Relaxed surfaces of Ti4Os3Be (Im-3m)

Miller indices refer to the conventional cell with roughly a = 6.1 Å. A slab's termination, or an adsorbate's site, needn't be the most stable one. Unless it was free, the lattice is the bulk crystal's, which may come from another functional.

A (110) slab (3 Be, 9 Os and 12 Ti atoms), relaxed in r2SCAN with the first 8 atoms held:
24
Lattice="5.3011 0 0 -1.767 4.998 0 0 0 25.5209" pbc="T T F"
Be 0 0 11.678
Ti 2.651 0 11.678
Ti -0.884 2.499 11.678
Os 1.767 2.499 11.678
Ti 0.884 1.249 13.843
Os 3.534 1.249 13.843
Os 0 3.748 13.843
Ti 2.651 3.748 13.843
Ti 2.651 0 7.302
Ti -0.884 2.499 7.302
Os 0 0 7.453
Be 1.767 2.499 7.624
Ti 0.855 1.209 9.521
Os 3.49 1.281 9.473
Os 0.044 3.717 9.473
Ti 2.679 3.789 9.521
Os 0 0 16.007
Ti 2.651 0 16.04
Ti -0.884 2.499 16.04
Be 1.767 2.499 16.049
Os 3.487 1.283 18.02
Os 0.047 3.715 18.02
Ti 0.877 1.24 18.244
Ti 2.657 3.758 18.244

A (211) slab (5 Be, 15 Os and 20 Ti atoms), relaxed in r2SCAN with the first 16 atoms held:
40
Lattice="5.3011 0 0 0 8.6567 0 0 0 25.9454" pbc="T T F"
Be 1.767 0 11.098
Ti 4.418 0 11.098
Os 1.767 4.328 11.098
Ti 4.418 4.328 11.098
Os 0 2.164 12.348
Ti 2.651 2.164 12.348
Os 0 6.493 12.348
Ti 2.651 6.493 12.348
Ti 0.884 0 13.597
Os 3.534 0 13.597
Ti 0.884 4.328 13.597
Be 3.534 4.328 13.597
Os 1.767 2.164 14.847
Ti 4.418 2.164 14.847
Os 1.767 6.493 14.847
Ti 4.418 6.493 14.847
Ti 4.358 2.081 7.399
Ti 4.358 6.576 7.399
Os 1.772 2.183 7.544
Os 1.772 6.473 7.544
Ti 2.592 0 8.532
Ti 2.614 4.328 8.522
Os 5.214 0 8.611
Be 5.291 4.328 8.687
Ti 0.908 2.157 9.816
Ti 0.908 6.5 9.816
Os 3.572 2.184 9.857
Os 3.572 6.472 9.857
Ti 2.685 4.328 16.01
Be 0.006 0 16.134
Ti 2.642 0 16.142
Os 0.028 4.328 16.115
Os 3.574 2.202 17.345
Os 3.574 6.455 17.345
Ti 0.865 2.131 17.397
Ti 0.865 6.526 17.397
Be 1.841 4.328 18.225
Os 1.603 0 18.315
Ti 4.393 4.328 18.491
Ti 4.396 0 18.613

A (321) slab (7 Be, 21 Os and 28 Ti atoms), relaxed in r2SCAN with the first 24 atoms held:
56
Lattice="5.3011 0 0 -1.767 13.2233 0 0 0 25.3338" pbc="T T F"
Be 0 2.834 10.622
Ti 2.651 2.834 10.622
Ti -0.884 9.445 10.622
Os 1.767 9.445 10.622
Ti 0.884 0.472 11.44
Os 3.534 0.472 11.44
Os 0 7.084 11.44
Ti 2.651 7.084 11.44
Ti 0.884 4.723 12.258
Os 3.534 4.723 12.258
Be 0 11.334 12.258
Ti 2.651 11.334 12.258
Os 1.767 2.361 13.076
Ti 4.418 2.361 13.076
Ti 0.884 8.973 13.076
Os 3.534 8.973 13.076
Os 0 0 13.894
Ti 2.651 0 13.894
Ti -0.884 6.612 13.894
Be 1.767 6.612 13.894
Os 0 4.25 14.712
Ti 2.651 4.25 14.712
Ti -0.884 10.862 14.712
Os 1.767 10.862 14.712
Ti 2.608 5.626 7.439
Os 0.113 5.571 7.546
Ti -0.843 12.267 7.454
Be 1.741 12.103 7.727
Ti 0.886 3.25 8.093
Ti 2.707 9.798 8.152
Os 3.521 3.343 8.331
Os 0.025 10.057 8.261
Ti 4.4 0.995 8.935
Ti 0.812 7.591 8.866
Os 1.726 0.896 9.002
Be 3.497 7.505 9.098
Os 1.779 5.214 9.839
Ti 4.442 5.172 9.791
Os 3.464 11.811 9.762
Ti 0.834 11.788 9.883
Ti 0.892 1.898 15.542
Ti 2.6 8.444 15.532
Os -0.05 8.537 15.535
Be 3.565 1.936 15.594
Os 3.589 6.16 16.316
Os 0.048 12.757 16.334
Ti 0.932 6.098 16.431
Ti 2.65 12.781 16.378
Be 3.54 10.244 16.944
Os 1.9 3.669 17.024
Ti 4.443 3.831 17.223
Ti 0.849 10.416 17.178
Os -0.163 1.49 17.687
Os 1.71 8.164 17.77
Ti -0.818 7.896 17.926
Ti 2.653 1.384 17.976

A (111) slab (6 Be, 18 Os and 24 Ti atoms), relaxed in r2SCAN with the first 16 atoms held:
48
Lattice="8.6567 0 0 4.3284 7.4969 0 0 0 24.4187" pbc="T T F"
Be 4.328 2.499 10.884
Os 8.657 2.499 10.884
Os 6.493 6.247 10.884
Os 10.821 6.247 10.884
Ti 0 0 11.768
Ti 4.328 0 11.768
Ti 2.164 3.748 11.768
Ti 6.493 3.748 11.768
Os 2.164 1.249 12.651
Os 6.493 1.249 12.651
Os 4.328 4.998 12.651
Be 8.657 4.998 12.651
Ti 4.328 2.499 13.535
Ti 8.657 2.499 13.535
Ti 6.493 6.247 13.535
Ti 10.821 6.247 13.535
Os 1.701 0.982 7.548
Os 6.956 0.982 7.548
Os 4.328 5.533 7.548
Be 8.657 4.998 7.842
Ti 4.328 2.499 8.132
Ti 8.657 2.507 8.325
Ti 6.499 6.244 8.325
Ti 10.814 6.244 8.325
Be 0 0 8.946
Os 4.328 0.009 9.086
Os 2.172 3.744 9.086
Os 6.485 3.744 9.086
Ti 2.154 1.243 9.899
Ti 6.503 1.243 9.899
Ti 4.328 5.01 9.899
Ti 8.657 4.998 10.122
Be 0 0 14.464
Os 4.328 0.038 14.461
Os 2.197 3.729 14.461
Os 6.459 3.729 14.461
Ti 8.657 4.998 15.297
Ti 2.118 1.223 15.384
Ti 6.539 1.223 15.384
Ti 4.328 5.052 15.384
Be 4.328 2.499 15.989
Os 8.657 2.468 16.105
Os 6.466 6.263 16.105
Os 10.848 6.263 16.105
Ti 6.627 3.826 16.963
Ti 10.687 3.826 16.963
Ti 8.657 7.342 16.963
Ti 0 0 17.063
